Relaxed structures from a DFT study of these cases:
- tricarbonyl(trimethylenemethane)ruthenium adsorbed on a full inhibitor layer of pivalic acid (bound by tBuCOOH + NH2* → C5H9O2* + NH3; 3.4 per nm²) on amorphous Si3N4 with 4.3 NH2 and 4.3 NH per nm²
- the reaction [C5H9O2]* + Ru(tmm)(CO)3 → [C5H9O2]Ru(tmm)(CO)2* + CO (Ru(tmm)(CO)3 = tricarbonyl(trimethylenemethane)ruthenium) at a full inhibitor layer of pivalic acid (bound by tBuCOOH + NH2* → C5H9O2* + NH3; 3.4 per nm²) on amorphous Si3N4 with 4.3 NH2 and 4.3 NH per nm²
- the reaction Ru(tmm)(CO)3 → Ru(tmm)(CO)2* + CO (Ru(tmm)(CO)3 = tricarbonyl(trimethylenemethane)ruthenium) at a full inhibitor layer of pivalic acid (bound by tBuCOOH + NH2* → C5H9O2* + NH3; 3.4 per nm²) on amorphous Si3N4 with 4.3 NH2 and 4.3 NH per nm²
- the reaction N-H* + Ru(tmm)(CO)3 → N-Ru(CO)3(tmm·H)* (Ru(tmm)(CO)3 = tricarbonyl(trimethylenemethane)ruthenium) at a full inhibitor layer of pivalic acid (bound by tBuCOOH + NH2* → C5H9O2* + NH3; 3.4 per nm²) on amorphous Si3N4 with 4.3 NH2 and 4.3 NH per nm²
- tricarbonyl(trimethylenemethane)ruthenium adsorbed on a full inhibitor layer of pivalic acid (bound by tBuCOOH + NH2* → C5H9O2* + NH3; 3.4 per nm²), less one molecule per cell, on amorphous Si3N4 with 4.3 NH2 and 4.3 NH per nm²
- the reaction [C5H9O2]* + Ru(tmm)(CO)3 → [C5H9O2]Ru(tmm)(CO)2* + CO (Ru(tmm)(CO)3 = tricarbonyl(trimethylenemethane)ruthenium) at a full inhibitor layer of pivalic acid (bound by tBuCOOH + NH2* → C5H9O2* + NH3; 3.4 per nm²), less one molecule per cell, on amorphous Si3N4 with 4.3 NH2 and 4.3 NH per nm²
- the reaction N-H* + Ru(tmm)(CO)3 → N-Ru(CO)3(tmm·H)* (Ru(tmm)(CO)3 = tricarbonyl(trimethylenemethane)ruthenium) at a full inhibitor layer of pivalic acid (bound by tBuCOOH + NH2* → C5H9O2* + NH3; 3.4 per nm²), less one molecule per cell, on amorphous Si3N4 with 4.3 NH2 and 4.3 NH per nm²
- the reaction Ru(tmm)(CO)3 → Ru(tmm)(CO)2* + CO (Ru(tmm)(CO)3 = tricarbonyl(trimethylenemethane)ruthenium) at a full inhibitor layer of pivalic acid (bound by tBuCOOH + NH2* → C5H9O2* + NH3; 3.4 per nm²), less one molecule per cell, on amorphous Si3N4 with 4.3 NH2 and 4.3 NH per nm²

They can include metastable forms and reference structures, such as a clean host or a free molecule. Learned potentials proposed many of the starting structures, and made any amorphous part.

A slab (C22H55N43O9RuSi31), relaxed in r2SCAN+rVV10 with the first 39 atoms held:
161
Lattice="10.7284 0 0 0.5929 10.8538 0 0 0 30" pbc="T T F"
H 2.188 4.547 6
H 5.754 2.33 6.18
H 10.494 4.261 6.169
H 3.997 7.335 6.398
H 6.981 8.052 6.418
H 3.483 2.948 6.589
H 6.258 10.457 6.727
H 5.228 4.859 6.786
Si 1.007 4.577 6.898
H 1.956 8.568 7.009
H 10.335 1.802 7.178
N 3.734 6.919 7.282
Si 5.192 1.868 7.478
N 3.711 2.662 7.536
N 8.811 6.255 7.483
H 2.967 10.382 7.474
N 5.474 0.144 7.553
H 8.732 0.884 7.606
H 11.187 8.916 7.608
N 0.959 6.191 7.706
Si 7.428 7.49 7.714
N 8.138 0.096 7.828
Si 4.791 5.75 7.882
Si 2.231 7.385 7.867
N 10.335 8.554 8.019
N 1.193 3.546 8.275
Si 10.277 6.88 8.401
N 3.258 10.443 8.433
Si 10.619 2.415 8.501
N 6.178 6.616 8.522
Si 6.697 0.455 8.707
N 6.376 2.136 8.839
Si 2.889 3.427 8.774
Si 9.291 9.658 8.783
Si 8.696 4.95 8.914
N 7.897 8.588 8.904
N 9.094 3.269 8.985
N 3.942 4.813 9.137
N 2.371 7.853 9.543
Si 2.261 0.796 9.615
N 0.538 1.134 9.551
Si 3.487 9.261 9.633
Si 7.5 3.026 9.839
N 9.802 5.958 9.783
N 7.276 4.739 9.896
N 3.062 2.269 10.009
N 4.982 8.636 10.019
Si 6.641 8.919 10.039
Si 6.42 6.195 10.211
N 7.1 10.533 10.342
N 9.641 10.522 10.317
Si 3.926 5.091 10.828
N 3.425 10.563 10.807
Si 10.525 0.267 10.886
Si 1.969 7.073 11.105
N 7.04 7.582 11.085
N 5.01 6.286 11.235
N 2.304 5.345 11.3
N 7.809 2.446 11.449
Si 10.042 5.756 11.444
Si 8.418 10.353 11.517
Si 3.662 2.449 11.631
N 4.642 3.788 11.593
Si 4.707 7.939 11.63
N 0.964 9.689 11.609
N 11.109 7.066 11.731
N 10.533 4.121 11.812
N 3.039 7.994 12.142
N 4.741 1.266 12.241
N 10.504 1.365 12.253
Si 9.439 2.767 12.263
Si 1.447 4.24 12.346
Si 4.387 10.703 12.254
Si 10.635 8.577 12.412
N 8.953 8.862 12.364
H 5.049 4.04 12.49
N 8.752 6.043 12.528
Si 7.928 7.512 12.509
Si 6.46 1.775 12.553
N 2.218 2.702 12.61
N 5.298 9.278 12.587
Si 2.141 9.354 12.834
N 7.39 0.39 12.911
Si 1.283 1.367 13.204
H 8.5 5.29 13.158
N 2.937 10.826 13.309
H 5.513 9.147 13.567
H 7.81 10.649 13.719
N 6.206 2.893 13.801
N 9.04 3.24 13.875
O 1.295 4.878 13.922
O 7.039 7.445 13.93
N 0.866 8.772 13.859
H 6.919 3.516 14.143
H 5.358 2.887 14.343
H 9.845 3.62 14.361
O 3.49 5.034 14.362
H 8.643 2.514 14.458
H 1.015 8.005 14.498
C 2.343 5.048 14.749
O 0.663 1.59 14.762
C 7.264 8.013 15.132
H 8.147 5.332 15.201
H 6.379 5.367 15.323
O 7.402 9.209 15.257
O 4.4 8.9 15.373
H 9.089 0.84 15.626
H 10.532 5.249 15.911
C 7.31 5.58 15.853
C 1.129 1.264 15.966
H 11.08 9.757 16.028
H 6.268 1.23 16.057
H 2.915 7.222 16.116
C 4.474 9.784 16.117
O 2.327 1.303 16.21
C 1.957 5.26 16.217
H 1.14 7.286 16.173
H 0.48 3.671 16.325
C 7.351 7.035 16.306
H 9.52 7.283 16.3
H 9.287 2.358 16.544
H 5.171 2.657 16.479
C 0.554 4.741 16.517
C 2.023 6.76 16.538
C 9.384 1.27 16.585
C 5.559 1.679 16.741
H 7.364 4.925 16.727
H 2.987 3.458 16.857
H 3.991 4.916 16.898
H 5.245 6.987 16.854
C 0.069 0.837 16.975
C 8.684 7.354 16.999
C 0.697 10.15 16.985
C 2.988 4.526 17.076
H 1.701 9.772 17.176
H 8.686 0.909 17.343
C 6.201 7.273 17.292
Ru 3.931 0.251 17.441
H 8.672 8.365 17.406
H 0.316 4.915 17.57
H 2.044 6.897 17.622
H 6.141 8.313 17.605
H 7.148 10.28 17.622
H 8.854 6.644 17.811
H 10.766 9.792 17.78
C 5.587 1.305 18.112
H 2.741 4.665 18.131
H 6.369 6.653 18.176
C 6.459 10.756 18.31
C 0.42 1.398 18.356
H 0.317 2.485 18.374
H 1.438 1.147 18.649
C 3.633 10.026 18.679
H 4.156 2.8 18.759
C 4.558 1.814 18.955
H 10.461 0.98 19.094
H 6.442 10.359 19.32
O 3.234 9.318 19.5
H 4.51 1.471 19.981
O 7.981 3.991 22.048
C 8.462 4.634 22.837

A slab (C21H55N43O8RuSi31), relaxed in r2SCAN+rVV10 with the first 39 atoms held:
159
Lattice="10.7284 0 0 0.5929 10.8538 0 0 0 30" pbc="T T F"
H 2.188 4.547 6
H 5.754 2.33 6.18
H 10.494 4.261 6.169
H 3.997 7.335 6.398
H 6.981 8.052 6.417
H 3.483 2.948 6.589
H 6.258 10.457 6.727
H 5.228 4.859 6.786
Si 1.007 4.577 6.898
H 1.956 8.568 7.009
H 10.335 1.802 7.178
N 3.734 6.919 7.282
Si 5.192 1.868 7.478
N 3.711 2.662 7.536
N 8.811 6.255 7.483
H 2.967 10.382 7.474
N 5.474 0.144 7.553
H 8.732 0.884 7.606
H 11.187 8.916 7.608
N 0.959 6.191 7.706
Si 7.428 7.49 7.714
N 8.138 0.096 7.828
Si 4.791 5.75 7.882
Si 2.231 7.385 7.867
N 10.335 8.554 8.019
N 1.193 3.546 8.275
Si 10.277 6.88 8.401
N 3.258 10.443 8.433
Si 10.619 2.415 8.501
N 6.178 6.616 8.522
Si 6.697 0.455 8.707
N 6.376 2.136 8.839
Si 2.889 3.427 8.774
Si 9.291 9.658 8.783
Si 8.696 4.95 8.914
N 7.897 8.588 8.904
N 9.094 3.269 8.985
N 3.942 4.813 9.137
N 2.371 7.853 9.543
Si 2.26 0.796 9.614
N 0.538 1.134 9.551
Si 3.487 9.261 9.633
Si 7.5 3.026 9.838
N 9.802 5.958 9.783
N 7.276 4.739 9.896
N 3.062 2.268 10.009
N 4.982 8.636 10.02
Si 6.641 8.919 10.039
Si 6.42 6.195 10.212
N 7.1 10.533 10.342
N 9.641 10.522 10.317
Si 3.927 5.092 10.828
N 3.424 10.563 10.807
Si 10.525 0.266 10.886
Si 1.969 7.073 11.105
N 7.04 7.582 11.086
N 5.01 6.286 11.236
N 2.304 5.346 11.299
N 7.809 2.446 11.448
Si 10.042 5.757 11.445
Si 8.418 10.353 11.517
Si 3.662 2.449 11.63
N 4.642 3.788 11.593
Si 4.706 7.939 11.631
N 0.963 9.689 11.61
N 11.109 7.066 11.731
N 10.532 4.121 11.812
N 3.039 7.994 12.143
N 4.741 1.266 12.242
N 10.504 1.365 12.252
Si 9.439 2.767 12.263
Si 1.447 4.24 12.345
Si 4.387 10.703 12.254
Si 10.635 8.577 12.413
N 8.953 8.863 12.365
H 5.05 4.04 12.489
N 8.753 6.044 12.53
Si 7.927 7.512 12.51
Si 6.459 1.775 12.553
N 2.217 2.702 12.61
N 5.297 9.278 12.588
Si 2.141 9.354 12.834
N 7.39 0.391 12.911
Si 1.283 1.367 13.202
H 8.498 5.289 13.157
N 2.937 10.826 13.31
H 5.511 9.149 13.569
H 7.81 10.649 13.719
N 6.207 2.894 13.8
N 9.039 3.239 13.875
O 1.296 4.877 13.921
O 7.039 7.448 13.931
N 0.866 8.772 13.86
H 6.919 3.517 14.141
H 5.354 2.893 14.336
H 9.844 3.618 14.361
O 3.491 5.036 14.359
H 8.642 2.511 14.457
H 1.015 8.004 14.498
C 2.345 5.049 14.747
O 0.661 1.59 14.762
C 7.267 8.014 15.134
H 8.159 5.339 15.195
H 6.391 5.365 15.318
O 7.408 9.21 15.261
O 4.402 8.9 15.375
H 9.089 0.837 15.626
C 7.32 5.58 15.848
H 10.535 5.249 15.909
H 6.262 1.21 16.045
C 1.128 1.265 15.965
H 11.085 9.757 16.03
H 2.917 7.223 16.11
C 4.476 9.785 16.116
O 2.326 1.305 16.208
C 1.96 5.261 16.215
H 1.143 7.287 16.175
H 0.483 3.673 16.328
C 7.354 7.034 16.307
H 9.522 7.283 16.311
H 9.285 2.356 16.543
H 5.182 2.65 16.468
C 0.557 4.744 16.517
C 2.027 6.761 16.536
C 9.383 1.269 16.585
C 5.565 1.671 16.734
H 7.379 4.924 16.721
H 5.244 6.981 16.843
H 2.99 3.458 16.855
H 3.995 4.916 16.893
C 0.069 0.838 16.975
C 8.683 7.355 17.006
C 0.699 10.151 16.987
C 2.992 4.526 17.073
H 1.704 9.775 17.179
H 8.687 0.908 17.344
C 6.198 7.262 17.289
Ru 3.931 0.255 17.438
H 8.669 8.366 17.412
H 0.318 4.921 17.569
H 2.053 6.899 17.62
H 6.136 8.299 17.612
H 7.143 10.269 17.614
H 8.849 6.646 17.82
H 10.768 9.793 17.781
C 5.593 1.299 18.105
H 2.747 4.666 18.128
H 6.362 6.633 18.167
C 6.459 10.75 18.304
C 0.419 1.402 18.355
H 0.316 2.489 18.371
H 1.438 1.152 18.649
C 3.636 10.03 18.679
H 4.172 2.803 18.754
C 4.569 1.814 18.949
H 10.462 0.985 19.094
H 6.442 10.355 19.314
O 3.238 9.322 19.499
H 4.522 1.471 19.975
